Relaxed surfaces of Cu3Nb7O19 (P21)

Miller indices refer to the conventional cell with roughly a = 6.1 Å, b = 20.3 Å, c = 6.3 Å, beta = 117.6°. A slab's termination, or an adsorbate's site, needn't be the most stable one. Unless it was free, the lattice is the bulk crystal's, which may come from another functional.

A (131) slab (24 Cu, 56 Nb and 152 O atoms), relaxed in r2SCAN+U with the first 91 atoms held:
232
Lattice="10.5897 0 0 5.0358 22.4514 0 0 0 28.1848" pbc="T T F"
O 3.012 9.435 11.938
Nb 6.884 5.015 11.97
O 10.844 9.422 12.026
O 4.93 11.58 12.098
O 7.059 20.566 12.138
O 9.817 20.625 12.073
Nb 3.497 5.102 12.181
Nb 10.214 5.164 12.234
O 11.749 18.4 12.171
O 1.651 4.964 12.334
Cu 7.649 12.675 12.448
O 5.34 18.306 12.422
Nb 10.359 1.426 12.524
O 6.817 15.811 12.462
Cu 5.16 1.403 12.62
O 7.045 6.903 12.584
O 5.209 8.935 12.609
Cu 13.117 12.452 12.63
O 10.266 16.183 12.635
O 8.407 18.089 12.667
O 8.598 9.32 12.809
O 10.113 6.85 12.906
O 3.703 6.715 13.138
O 13.792 20.131 13.053
O 8.388 4.518 13.199
O 10.517 13.518 13.235
O 4.563 15.653 13.188
Nb 11.93 20.022 13.201
Nb 5.214 20.154 13.23
O 5.681 4.391 13.266
O 12.447 15.682 13.33
Nb 8.544 19.827 13.259
Nb 6.909 8.46 13.555
O 1.421 2.057 13.69
Nb 3.523 8.538 13.744
O 6.402 13.333 13.699
O 5.141 22.046 13.699
O 3.428 3.928 13.848
Nb 10.239 8.645 13.827
O 12.25 8.493 13.921
Cu 2.509 0.558 14.038
O 9.224 1.944 14.045
O 10.568 4.297 14.027
O 3.615 13.13 14.011
O 6.656 10.52 14.227
Cu 10.466 11.888 14.181
O 8.593 15.294 14.222
O 10.244 19.393 14.225
O 11.612 21.735 14.23
Cu 7.977 0.558 14.326
Nb 5.266 11.827 14.26
O 3.841 10.419 14.42
Nb 6.747 15.262 14.425
Nb 10.62 15.343 14.44
O 6.855 19.792 14.397
O 8.797 21.649 14.43
O 5.108 1.701 14.481
Nb 13.95 15.044 14.491
O 8.394 8.059 14.837
Nb 1.676 3.639 14.869
O 5.636 8.046 14.925
O 10.311 10.204 14.997
O 4.609 19.249 14.972
O 12.44 19.19 15.037
Nb 8.879 3.726 15.08
Nb 5.006 3.788 15.133
O 6.541 17.024 15.07
O 7.032 3.588 15.233
Cu 13.03 11.299 15.347
O 10.721 16.93 15.321
Nb 5.151 0.05 15.423
O 12.198 14.435 15.361
Cu 10.541 0.027 15.519
O 1.837 5.527 15.483
O 10.59 7.559 15.508
Cu 7.908 11.076 15.529
O 5.058 14.807 15.534
O 13.789 16.713 15.566
O 3.389 7.944 15.708
O 4.904 5.474 15.805
O 9.085 5.339 16.037
O 8.584 18.755 15.952
O 3.179 3.142 16.098
O 5.309 12.142 16.134
O 9.944 14.277 16.087
Nb 6.722 18.646 16.1
Nb 10.595 18.778 16.129
O 11.063 3.015 16.165
O 7.238 14.306 16.229
Nb 13.925 18.451 16.158
Nb 1.7 7.084 16.455
O 11.934 18.288 7.401
O 4.788 18.559 7.513
O 6.201 16.229 7.847
O 14.05 16.207 7.953
O 8.782 17.995 7.98
O 10.355 6.622 8.085
O 3.2 6.705 8.088
O 3.633 13.583 8.198
Nb 13.629 17.915 8.274
O 4.252 1.961 8.419
O 6.442 13.481 8.425
Cu 2.761 3.046 8.48
Nb 5.058 14.655 8.527
O 1.52 4.409 8.567
Nb 6.224 17.939 8.573
O 7.116 2.593 8.732
Nb 10.408 18.264 8.67
O 5.096 4.701 8.765
O 7.219 6.517 8.805
Nb 1.48 6.26 8.955
Nb 4.634 6.446 9.336
Cu 12.877 14.164 9.333
O 6.715 19.767 9.293
O 10.349 20.012 9.262
O 15.47 21.963 9.272
Nb 5.466 2.881 9.415
Nb 8.905 6.589 9.382
O 13.653 19.682 9.383
O 12.177 22.048 9.373
O 12.133 17.351 9.626
O 12.117 8.27 9.669
O 10.361 10.427 9.734
Cu 7.703 13.949 9.679
Cu 8.683 2.956 9.823
O 4.742 17.611 9.768
Cu 11.252 3.321 9.884
O 4.985 8.325 9.865
O 3.278 10.563 9.86
Nb 13.873 21.343 10.065
O 8.389 21.797 10.121
O 8.926 8.223 10.198
O 9.787 17.213 10.311
Nb 6.576 21.316 10.311
O 3.009 6.062 10.399
O 5.046 14.918 10.439
O 7.046 17.079 10.385
Nb 10.536 21.596 10.401
O 10.832 5.931 10.468
Nb 12.046 9.85 10.523
O 11.638 14.716 10.642
O 7.024 10.18 10.689
O 5.41 1.046 10.795
O 8.581 5.293 10.856
Nb 4.695 9.916 10.898
Nb 8.846 10.017 10.936
O 8.913 14.58 10.946
Cu 2.637 2.058 11.117
O 6.697 3.351 11.121
O 3.904 3.472 11.102
O 5.273 5.8 11.119
Cu 5.013 13.225 11.239
O 11.861 11.987 11.283
O 4.834 20.692 11.346
O 1.221 0.773 11.372
O 10.138 3.082 11.433
O 9.059 11.969 11.397
Nb 10.536 13.336 11.41
Cu 7.459 1.606 11.542
Nb 8.538 16.471 11.504
Nb 5.198 16.721 11.524
Nb 11.979 16.69 11.462
O 13.799 16.679 11.451
O 12.102 21.067 11.514
O 9.021 0.511 11.572
O 6.827 0.676 16.557
O 7.022 7.065 16.638
Nb 8.905 7.133 16.574
Nb 5.093 7.211 16.679
O 11.819 11.819 16.703
O 10.524 20.618 16.71
O 8.776 2.634 16.782
O 3.931 0.539 16.897
O 5.381 2.938 16.929
O 8.955 11.669 16.969
Cu 7.622 21.721 17.034
Cu 12.945 21.654 16.958
O 12.001 9.067 17.143
Cu 5.247 10.589 17.053
Nb 12.044 13.711 17.179
O 5.006 18.001 17.197
Nb 5.534 13.947 17.29
O 12.259 18.304 17.345
O 6.491 20.299 17.285
O 10.478 0.276 17.357
O 9.114 8.982 17.384
Nb 10.566 10.337 17.43
Nb 8.816 13.536 17.428
O 3.299 13.613 17.453
O 14.006 20.233 17.475
Cu 7.176 9.191 17.597
Cu 3.213 9.394 17.694
O 10.986 6.482 17.761
O 3.291 6.608 17.765
O 5.144 8.947 17.769
Nb 10.373 2.138 17.862
Nb 3.671 2.363 17.876
O 7.265 17.641 17.872
O 9.959 17.839 17.872
Nb 7.055 1.988 18.014
O 1.86 1.959 18.127
O 11.895 15.477 18.061
O 6.887 13.125 18.262
Cu 10.497 21.895 18.252
O 10.489 13.263 18.361
O 5.294 15.473 18.403
O 5.66 6.466 18.539
O 8.546 6.466 18.527
Nb 4.966 20.695 18.52
O 8.696 15.222 18.591
O 7.088 3.854 18.657
O 5.453 1.374 18.894
O 8.626 1.559 18.907
Nb 11.942 17.106 18.87
O 10.528 3.783 18.98
Nb 5.665 17.322 18.978
O 3.611 3.834 19.062
Nb 8.795 16.92 19.12
O 10.74 10.264 19.201
Nb 10.127 5.637 19.412
Nb 4.011 5.697 19.465
O 13.615 17.203 19.478
Nb 7.073 5.395 19.588
O 5.205 19.049 19.567
O 4.937 21.821 19.812
Cu 10.913 8.559 19.993
O 7.136 17.044 20.186
O 10.431 16.991 20.156
O 10.979 6.759 20.501
O 8.621 5.224 20.637
O 3.085 6.53 20.625
O 5.578 5.233 20.667

A (13-2) slab (24 Cu, 56 Nb and 152 O atoms), relaxed in r2SCAN+U with the first 92 atoms held:
232
Lattice="10.8646 0 0 -4.9084 22.3481 0 0 0 27.9679" pbc="T T F"
Nb 1.019 13.101 11.659
O 0.062 17.219 11.832
Nb 9.846 1.828 11.874
O 2.972 6.015 11.899
Nb 2.534 1.592 11.982
O 7.962 8.149 11.957
O 2.635 17.144 11.995
O 5.545 5.938 12.062
O 4.518 15 12.056
Nb 6.403 1.777 12.174
O 4.366 1.416 12.341
O -0.794 12.422 12.303
O -2.233 14.807 12.258
O 9.904 3.633 12.42
Cu 0.032 9.235 12.506
O 2.861 12.764 12.542
O 7.939 5.529 12.557
Cu 3.002 20.198 12.593
Cu 5.258 9.101 12.72
O 0.961 14.686 12.682
O 6.539 16.864 12.663
Nb -2.528 20.275 12.745
O 2.233 3.389 12.787
O 0.776 5.874 12.846
Nb -2.482 16.472 13.002
Nb 4.52 16.771 13.03
O 8.267 1.166 13.088
O 6.347 3.36 13.064
O 2.949 10.131 13.068
O 5.246 12.383 13.072
O 7.855 12.285 13.207
Nb 1.085 16.529 13.239
O 0.012 1.126 13.251
Nb -1.085 5.251 13.464
Nb 2.482 5.034 13.574
O -1.368 9.92 13.566
O -2.355 18.571 13.584
O -0.981 21.094 13.644
O 6.052 0.565 13.778
Nb 6.344 5.249 13.783
Cu 2.605 8.447 13.84
Nb 8.135 8.613 13.8
O 6.588 9.829 13.841
Cu 0.349 19.768 13.815
O 2.396 0.969 13.884
O 0.892 11.877 13.882
O -3.889 20.943 13.892
O 2.926 16.018 14.038
O 4.326 5.028 14.092
O -1.406 7.136 14.125
O -0.776 16.461 14.114
O 4.211 18.403 14.054
Cu 5.575 19.692 14.056
Nb 2.724 11.718 14.248
O 1.406 18.254 14.248
Nb -1.145 11.983 14.265
O 6.654 7.085 14.364
O 2.658 20.7 14.376
Nb 6.276 11.788 14.498
Nb 4.239 0.514 14.712
O 8.23 4.702 14.738
O 5.32 15.905 14.671
Nb 7.791 0.279 14.821
O 2.355 6.836 14.796
O -2.972 15.831 14.834
O -0.062 4.625 14.9
O -1.089 13.687 14.895
Nb 0.796 0.463 15.012
O 4.463 11.108 15.142
O 3.025 13.494 15.097
O 9.624 0.103 15.18
O 4.297 2.32 15.258
Cu 5.29 7.922 15.345
O 2.332 4.216 15.395
O 8.119 11.45 15.38
Cu -2.605 18.885 15.432
O 6.219 13.373 15.521
O 0.932 15.55 15.501
O 7.491 2.075 15.625
Cu -0.349 7.787 15.559
Nb 2.73 18.962 15.584
O 6.033 4.56 15.685
Nb 2.775 15.159 15.841
O 0.74 2.047 15.903
O 8.207 8.818 15.906
O -0.361 11.07 15.91
Nb -1.087 15.458 15.869
O -2.249 22.2 15.927
O 2.249 10.971 16.046
Nb 6.343 15.216 16.077
O 0.361 22.161 16.09
Nb 4.173 3.938 16.303
O -1.106 14.193 7.137
O 3.065 13.292 7.417
O 6.552 14.188 7.39
O 6.173 3.147 7.931
O 2.808 3.115 8.013
Cu 2.871 11.554 8.044
O 1.203 15.086 8.478
O 9.515 2.91 8.611
O 7.694 0.675 8.653
Nb 2.93 14.521 8.717
Nb -0.722 14.781 8.688
O -1.092 16.628 8.896
Nb 4.607 3.29 9.002
O 2.723 9.938 8.979
O 6.281 18.908 9.002
O -1.339 19.462 9.035
Nb 7.803 2.86 9.091
Nb 6.575 14.418 9.081
O 3.461 16.496 9.075
Nb 1.406 3.132 9.31
O 4.568 5.016 9.462
O 4.742 13.872 9.527
O 6.453 16.216 9.493
O -2.427 14.059 9.647
O 2.694 6.902 9.728
O 1.221 18.139 9.749
O 7.731 4.65 9.844
O 1.018 4.779 9.829
O 6.382 7.106 9.898
Cu -2.011 21.007 9.918
Nb 3.078 21.835 9.998
Nb -0.768 18.115 10.096
O 3.203 19.917 10.085
O -0.038 13.524 10.175
Nb 2.972 17.859 10.221
O 5.676 2.46 10.338
O 3.017 2.721 10.342
O -2.394 11.344 10.326
Cu -0.507 10.877 10.383
O 2.542 13.695 10.414
Nb 6.574 17.935 10.39
Nb 4.632 6.695 10.647
O 0.659 1.987 10.68
O -1.081 6.522 10.661
Cu 6.257 10.982 10.689
O 9.609 0.036 10.782
Nb 7.958 6.307 10.808
Nb 2.874 10.022 10.761
O 4.311 11.25 10.751
O 8.059 2.124 10.897
Nb 1.334 6.596 10.929
Cu 8.252 9.697 11.027
O 1.305 11.152 10.98
O 6.504 13.143 10.988
O -2.425 17.421 11.033
Cu 5.843 20.989 11.132
O 4.226 8.475 11.216
O 4.777 17.903 11.227
O 1.686 22.172 11.176
O 1.271 8.419 11.345
O -2.617 22.161 11.349
Nb -2.479 13.052 11.44
O -3.822 19.631 11.446
Nb 4.438 13.288 11.475
O -0.986 19.653 11.526
Cu 0.408 20.857 11.474
Nb 7.868 3.714 16.444
O 2.876 17.228 16.447
O 3.938 8.508 16.519
O 4.252 19.76 16.488
Nb 2.497 7.19 16.6
O 9.647 3.549 16.657
Nb 0.746 3.888 16.743
O 1.046 8.439 16.745
O -1.396 17.081 16.733
O 1.356 19.577 16.687
O -4.451 21.682 16.659
O 2.681 22.073 16.685
Cu 8.136 7.227 16.758
O -2.781 14.595 16.847
Cu 5.555 18.408 16.789
O 4.544 14.926 16.949
Nb 8.148 10.528 17.144
Nb 3.948 10.592 17.146
O 6.615 16.858 17.093
O 1.112 5.807 17.228
O 3.81 5.801 17.155
O 6.281 10.305 17.227
O -3.07 19.375 17.244
O 7.9 5.54 17.364
Nb 0.616 10.502 17.423
Cu -0.101 18.468 17.411
O -0.41 14.54 17.498
O 2.427 3.148 17.564
O 2.257 14.444 17.59
Nb -2.57 21.246 17.568
O 5.065 3.225 17.743
Nb 4.605 21.531 17.7
Nb 1.199 21.401 17.828
O 4.317 12.184 17.942
O -0.802 20.798 17.886
O -1.087 9.799 18.041
O -2.51 12.129 18.013
O 9.492 1.028 18.176
O 2.586 10.033 18.247
Cu 2 16.878 18.19
Cu -0.287 6.532 18.252
O 0.672 12.058 18.313
O 7.63 3.334 18.414
O 0.202 3.365 18.552
Cu 5.065 5.864 18.584
Nb -2.875 17.695 18.576
Nb -2.649 14.027 18.726
Nb 3.89 14.05 18.744
O 2.663 20.871 18.741
O 2.11 0.265 18.827
O 5.537 0.525 18.871
Nb 0.636 14.032 19.037
O 5.444 20.792 18.996
O 6.454 13.878 19.055
O -2.518 15.904 19.138
O -1.332 18.495 19.249
Nb 1.682 2.142 19.269
Nb 6.159 2.275 19.346
Nb 8.063 5.422 19.327
O 9.168 6.871 19.385
O 4.186 15.583 19.622
O 1.056 15.809 19.564
Cu -0.075 17.215 19.556
Nb 9.395 2.331 19.664
Cu 5.344 16.964 19.72
O 6.706 18.181 19.723
O 2.449 13.458 19.786
O 6.4 5.882 19.869
O -1.016 13.694 19.892
O 7.804 1.595 20.273
O 9.076 4.115 20.336
O 0.092 1.725 20.446
O 2.719 2.8 20.426
O 5.424 3.003 20.681

A (12-2) slab (24 Cu, 56 Nb and 152 O atoms), relaxed in r2SCAN+U with the first 88 atoms held:
232
Lattice="10.8646 0 0 0.3493 21.2254 0 0 0 27.9313" pbc="T T F"
Nb 6.752 4.121 11.616
O 10.253 5.993 11.611
O 1.125 8.271 11.734
O 4.715 3.786 11.83
O 9.845 12.377 11.907
O 2.582 5.8 12.008
O 1.241 14.359 11.958
O 6.937 12.323 12.192
O 5.669 18.457 12.201
O 6.696 5.809 12.287
Nb 8.484 11.113 12.313
Nb 3.073 14.25 12.342
Nb 10.069 14.515 12.323
Nb 10.129 7.736 12.43
Cu 2.954 10.954 12.375
O 8.242 18.405 12.373
Cu 8.26 0.285 12.557
O 8.616 3.637 12.604
Nb 2.832 7.536 12.568
Nb 6.625 14.353 12.581
Nb 2.73 0.382 12.697
Nb 6.693 7.777 12.747
O 10.124 16.288 12.72
O 0.361 3.62 12.771
O 9.808 9.693 12.833
O 3.374 16.124 12.946
O 4.675 7.6 13.082
O 7.003 9.674 13.077
O 1.281 18.216 13.072
O 4.813 13.766 13.31
O 6.401 3.135 13.368
O 2.746 3.549 13.419
O 6.568 16.06 13.382
Nb 10.127 18.173 13.448
O 4.277 1.314 13.479
O 2.704 9.485 13.538
O 8.468 14.136 13.5
Nb 3.125 17.873 13.461
O 1.368 1.198 13.745
Nb 6.692 17.961 13.687
Cu 5.606 0.023 13.826
O 8.579 7.362 13.766
O 3.252 20.031 13.757
O 0.287 7.308 13.937
Cu 5.639 10.635 13.937
O 10.852 13.83 14.076
Cu 11.182 21.205 14.075
Cu 10.865 10.53 14.167
O 2.598 13.751 14.224
O 9.818 19.927 14.245
O 7.916 1.021 14.257
Nb 4.588 3.209 14.301
Nb 8.14 2.99 14.44
O 8.556 11.598 14.373
O 2.681 6.969 14.483
O 8.533 17.561 14.548
O 7.013 19.805 14.457
Nb 1.145 3.199 14.605
O 4.646 5.072 14.6
O 4.831 18.011 14.563
O 6.382 7.349 14.723
O 9.973 2.864 14.819
O 4.239 11.455 14.896
O 6.499 13.437 14.947
O 7.84 4.878 14.997
O 1.33 11.402 15.181
O 10.927 17.535 15.19
O 1.089 4.887 15.276
Nb 2.877 10.192 15.302
Nb 8.331 13.328 15.331
Nb 4.462 13.593 15.312
Nb 4.522 6.814 15.419
Cu 8.212 10.032 15.364
O 2.635 17.483 15.362
Cu 3.002 20.589 15.546
O 3.009 2.716 15.593
Nb 8.089 6.614 15.557
Nb 1.019 13.431 15.57
Nb 1.087 6.855 15.736
O 4.518 15.366 15.709
Nb 8.337 20.686 15.686
O 5.619 2.698 15.76
O 4.201 8.772 15.822
O 8.632 15.202 15.935
O 9.933 6.678 16.071
O 1.396 8.753 16.066
O 6.539 17.294 16.061
O 10.07 12.844 16.298
O 2.962 5.034 7.384
O 6.77 4.766 7.501
O 3.094 11.423 7.525
O 10.342 4.827 7.999
O 10.88 15.605 8.044
O 8.301 1.857 8.213
O 3.078 15.71 8.232
Nb 8.442 5.01 8.387
Nb 4.905 5.178 8.422
O 4.948 6.926 8.521
O 3.131 8.829 8.511
O 8.825 13.54 8.503
Nb 1.505 5.122 8.571
O 6.739 9.083 8.555
Cu 10.673 13.114 8.604
O 4.587 13.506 8.724
O 8.31 6.75 8.789
O 6.818 15.396 8.933
O 1.326 6.837 9.023
Nb 3.246 12.221 9.024
O 1.642 13.353 9.029
O 4.156 20.126 9.137
Nb 1.397 15.44 9.151
O 0.955 19.602 9.2
Nb 4.699 15.392 9.347
O 10.101 8.8 9.377
Nb 4.993 8.901 9.435
Cu 8.509 11.962 9.406
Nb 8.599 15.228 9.394
O 4.92 17.297 9.53
O 3.352 4.651 9.647
Nb 8.313 8.631 9.632
O 8.874 17.288 9.638
Nb 1.763 8.768 9.737
Cu 3.178 0.585 9.818
O 4.676 10.69 9.76
Nb 8.4 1.529 9.909
O 5.911 4.742 9.907
O 1.607 10.593 9.908
O 8.418 4.256 10.144
O 6.866 19.29 10.055
O 1.03 4.191 10.241
O 1.253 17.017 10.19
O 10.399 14.814 10.387
Nb 4.872 19.017 10.363
O 10.057 2.273 10.532
O 8.191 10.44 10.498
O 3.255 15.123 10.567
Nb 8.572 18.848 10.56
O 8.863 20.952 10.602
Cu 0.32 11.696 10.744
Nb 1.328 18.846 10.707
O 6.827 2.194 10.76
O 3.395 8.39 10.825
Cu 0.331 0.864 10.91
O 6.002 8.269 10.909
O 2.643 2.019 11.1
O 5.614 14.742 11.092
Cu 5.621 0.856 11.238
O 8.17 14.75 11.211
Nb 2.905 3.863 11.442
Nb 10.217 4.118 11.403
O 8.371 7.87 11.391
Cu 5.274 11.71 11.414
O 3.345 12.483 11.376
O 3.226 18.511 11.392
O 10.394 18.972 11.54
O 1.81 20.749 11.496
O 4.635 20.856 11.563
O 7.969 2.722 16.4
O 0.962 15.078 16.376
Nb 8.396 16.962 16.441
O 9.499 0.413 16.518
O 0.794 2.378 16.46
O 8.068 8.623 16.49
O 2.83 13.133 16.502
Nb 4.482 17.288 16.467
O 6.619 0.263 16.734
O 2.799 6.247 16.749
Nb 1.051 17.115 16.684
O 8.507 19.116 16.781
Cu 11.194 20.357 16.922
O 5.418 6.32 16.978
O 5.178 12.857 17.095
O 4.169 19.034 17.115
Cu 0.361 9.807 17.183
O 7.842 12.778 17.195
O 2.261 0.224 17.297
Cu 5.582 20.286 17.281
Nb 2.711 2.142 17.4
Nb 9.888 2.238 17.43
O 3.079 10.493 17.421
O 1.347 18.851 17.43
O 7.909 6.198 17.461
Cu 5.04 9.852 17.469
O 2.804 16.555 17.526
Nb 6.473 2.195 17.587
O 10.14 16.878 17.605
O 0.606 6.635 17.695
O 4.459 1.769 17.826
O 9.837 4.198 17.763
Nb 8.445 9.273 18.198
O 9.845 10.564 18.172
O 5.166 16.621 18.198
Nb 2.966 12.552 18.34
Nb 9.572 12.644 18.311
O 7.859 16.517 18.297
O 2.488 3.804 18.372
O 5.967 3.855 18.509
Cu 2.99 8.84 18.464
O 1.121 12.333 18.475
Cu 7.633 19.008 18.536
O 7.881 1.783 18.608
Nb 6.493 5.624 18.644
Nb 2.06 5.764 18.571
O 6.677 9.947 18.603
Nb 6.245 12.617 18.673
Nb 9.721 5.747 18.769
Nb 2.768 19.918 18.834
O 10.653 1.735 18.869
O 9.176 7.856 19.045
O 3.166 14.236 19.035
O 9.922 14.29 18.983
O 2.906 7.14 19.347
O 6.263 14.277 19.275
Cu 5.844 8.432 19.353
O 4.617 11.906 19.394
O 8.156 12.162 19.451
Nb 2.978 16.255 19.455
Nb 9.473 16.259 19.487
O 4.216 20.816 19.516
O 3.08 18.176 19.601
O 8.179 5.334 19.73
O 0.417 5.477 19.764
O 5.633 6.672 19.823
O 1.233 16.12 19.824
Nb 6.244 16.359 19.784
Cu 5.546 19.615 19.795
O 1.396 20.501 19.828
O 6.65 18.196 20.022
Cu 10.937 19.268 20.034
O 9.8 17.873 20.173
O 8.016 15.835 20.61
O 4.615 16.105 20.684

A (11-2) slab (24 Cu, 56 Nb and 152 O atoms), relaxed in r2SCAN+U with the first 96 atoms held:
232
Lattice="10.8646 0 0 -5.2577 20.5224 0 0 0 27.9576" pbc="T T F"
O 3.889 10.509 11.638
O 3.927 0.27 11.713
Nb 4.113 12.685 11.739
Nb -2.883 12.426 11.796
O 2.332 6.01 11.883
O 0.981 10.498 11.928
O 4.168 14.497 11.873
O 6.19 16.455 11.94
O 1.019 0.194 11.993
Nb 0.669 12.562 12.017
O 6.033 6.422 12.065
O -2.582 14.367 12.12
Nb 2.528 9.318 12.224
Cu -0.001 19.565 12.244
Nb 4.239 2.265 12.25
O 4.297 4.151 12.275
Cu 7.863 9.17 12.308
Nb 4.171 16.468 12.319
Nb 7.791 2.068 12.42
Nb -2.832 16.173 12.375
O -2.704 18.351 12.354
O 7.566 0.094 12.525
Cu 5.225 19.559 12.497
Nb 0.796 2.298 12.553
O 0.612 14.368 12.561
Nb 0.736 16.293 12.586
O 7.491 4.017 12.696
O 9.624 1.999 12.813
Nb 4.173 5.994 12.832
O -1.143 12.087 12.823
O 3.852 7.989 12.945
O 3.861 18.319 12.851
O 0.74 4.067 12.971
Nb 7.74 5.816 12.997
O 2.512 12.482 12.958
Nb 0.737 6.08 13.139
O 1.057 18.23 13.079
O 1.047 8.006 13.189
O -1.125 16.47 13.446
O -1.281 5.954 13.496
O 2.577 16.023 13.496
O 2.66 1.964 13.6
O 4.896 12.263 13.573
O 7.612 7.886 13.673
O 7.506 12.206 13.73
O 5.27 1.971 13.768
Cu -0.317 9.081 13.9
Cu -2.954 19.163 14.042
Cu 4.909 9.011 14.143
O 4.971 16.09 14.135
O 2.623 5.819 14.207
O 2.6 10.098 14.192
Nb 2.38 19.28 14.167
O -3.321 16.064 14.313
O 0.445 1.578 14.429
O 7.654 1.995 14.42
O 5.195 5.79 14.385
O 0.542 12.001 14.491
O -1.718 10.033 14.73
Nb -1.494 12.208 14.83
O 3.927 20.315 14.805
Nb 2.375 11.949 14.887
O 7.589 5.534 14.974
O 6.239 10.021 15.019
O -1.439 14.02 14.964
O 0.583 15.979 15.031
Nb 5.927 12.085 15.108
O 1.019 20.239 15.084
O 0.426 5.945 15.156
O 2.675 13.891 15.211
Nb 9.497 1.788 15.342
Nb 7.786 8.842 15.315
Cu 5.257 19.089 15.336
O 9.554 3.674 15.367
Cu 2.256 8.693 15.399
Nb -1.436 15.991 15.41
O 2.554 17.874 15.445
Nb 2.184 1.591 15.511
Nb 2.426 15.696 15.466
Nb 6.053 1.822 15.644
Cu -0.381 19.082 15.588
O -3.298 20.139 15.617
O 5.869 13.891 15.652
Nb 5.993 15.817 15.677
O 1.884 3.541 15.787
O 4.017 1.522 15.904
Nb 9.43 5.517 15.923
O 4.114 11.61 15.915
O -1.745 17.842 15.943
O -1.755 7.512 16.037
O 7.77 12.005 16.049
O 5.998 3.59 16.062
Nb 2.133 5.339 16.088
Nb 5.995 5.604 16.23
O 6.314 17.753 16.17
O 6.305 7.529 16.28
O 7.954 8.963 7.392
O 4.781 13.172 7.402
O -2.938 13.288 7.52
O -1.814 17.795 7.806
O 5.84 17.306 7.909
O 0.549 2.759 8.083
Cu -2.466 19.587 8.1
O 9.617 0.706 8.162
O 2.868 11.116 8.175
O 0.894 13.065 8.243
Cu 4.711 10.674 8.368
O -1.426 11.182 8.363
O 7.842 2.666 8.458
Nb 6.24 13.137 8.45
O 6.251 0.755 8.624
O 6.542 11.092 8.641
O -1.042 15.043 8.551
Nb 2.66 12.93 8.712
Nb -1.312 13.092 8.687
O 2.906 15.078 8.681
O 7.979 6.512 8.791
O 0.694 6.788 8.804
Nb 8.101 9.88 8.817
O 0.922 17.15 8.794
Cu 5.667 20.022 8.845
O 4.156 2.669 8.957
Nb 8.051 0.367 9.085
O 2.257 0.695 9.059
Nb 9.789 2.847 9.085
Nb -1.062 16.831 9.131
O 6.143 14.89 9.23
Nb 2.029 2.545 9.348
Nb 5.971 2.858 9.273
O 9.681 4.607 9.338
Cu 2.497 9.68 9.274
Nb 2.632 16.737 9.342
O 2.863 18.987 9.315
Cu -0.142 20.024 9.338
O 2.201 4.524 9.407
O 6.106 4.656 9.533
Nb 6.235 16.753 9.499
Nb -0.981 6.688 9.698
O 4.091 6.569 9.813
O -1.38 8.532 9.758
O 4.499 12.717 9.817
O 6.497 8.462 9.889
O -2.768 13.078 9.909
O -4.185 18.839 9.933
Nb 2.291 6.317 9.965
Nb 6.627 6.596 10.014
O -1.305 18.831 10.097
O -2.73 16.546 10.248
O 4.44 17.028 10.315
O 8.557 1.576 10.52
O 0.202 2.482 10.522
O -0.374 12.761 10.488
O 2.191 8.37 10.589
O 2.224 12.757 10.593
Cu 5.224 9.586 10.675
Nb -2.841 19.634 11.042
O 6.034 2.265 11.109
O -2.605 10.562 11.111
O -0.26 16.543 11.067
O 0.03 6.3 11.242
O 8.267 6.388 11.158
Cu -0.647 9.732 11.191
O 2.276 16.469 11.169
Cu 2.77 19.328 11.185
O 2.452 2.481 11.259
O 6.165 12.389 11.539
O 3.944 5.422 16.328
O -3.132 15.478 16.59
O 4.194 15.804 16.607
O 7.938 1.562 16.702
O -0.79 11.718 16.704
O -0.371 1.504 16.816
O 2.123 7.477 16.763
O 1.887 11.696 16.816
Cu 5.241 8.706 17.207
O -0.78 15.598 17.219
O 7.692 5.205 17.331
Cu -0.772 8.6 17.348
O 7.969 9.489 17.315
Cu 2.495 18.742 17.29
Nb -3.136 18.773 17.324
O 1.873 15.687 17.366
O 2.04 1.642 17.515
O -0.475 5.266 17.511
O 5.701 1.377 17.634
Nb 7.88 11.54 17.94
Nb 3.616 11.709 17.937
O -1.75 19.929 17.854
O 2.086 5.157 18.08
O 5.381 5.536 18.148
O 3.908 9.635 18.072
O 6.018 11.427 18.085
O -4.573 19.774 18.197
Nb 2.457 8.424 18.34
Nb 0.271 11.673 18.31
O 3.923 13.457 18.336
O -2.82 13.35 18.371
O -2.898 17.36 18.435
Nb 3.969 1.2 18.572
Nb 7.723 1.264 18.579
Cu 7.913 8.023 18.601
O 0.645 9.154 18.594
Nb -2.978 15.297 18.558
Nb 3.488 15.486 18.568
Cu 4.929 18.571 18.558
O 0.308 13.374 18.721
O 2.011 19.996 18.686
Nb 0.59 1.245 18.766
O 3.891 3.165 18.943
Nb 0.251 15.646 18.87
O 6.144 15.336 18.968
O 3.836 17.2 18.984
O 9.454 0.968 19.143
O -1.408 11.111 19.112
O 2.223 11.324 19.133
Nb 6.912 4.988 19.215
O 0.342 17.387 19.175
Nb 0.569 4.838 19.276
O 0.087 3.077 19.399
O 7.39 3.09 19.35
O 3.135 7.157 19.404
Nb 3.73 4.919 19.504
Cu 0.234 19.241 19.492
Cu -0.155 7.734 19.567
O 7.763 6.492 19.717
O 2.069 15.208 19.733
O -1.45 15.35 19.765
O 1.952 1.023 19.882
O 4.769 0.493 19.976
O -0.347 6.047 20.251
O 2.187 4.752 20.508
O 5.331 4.975 20.486
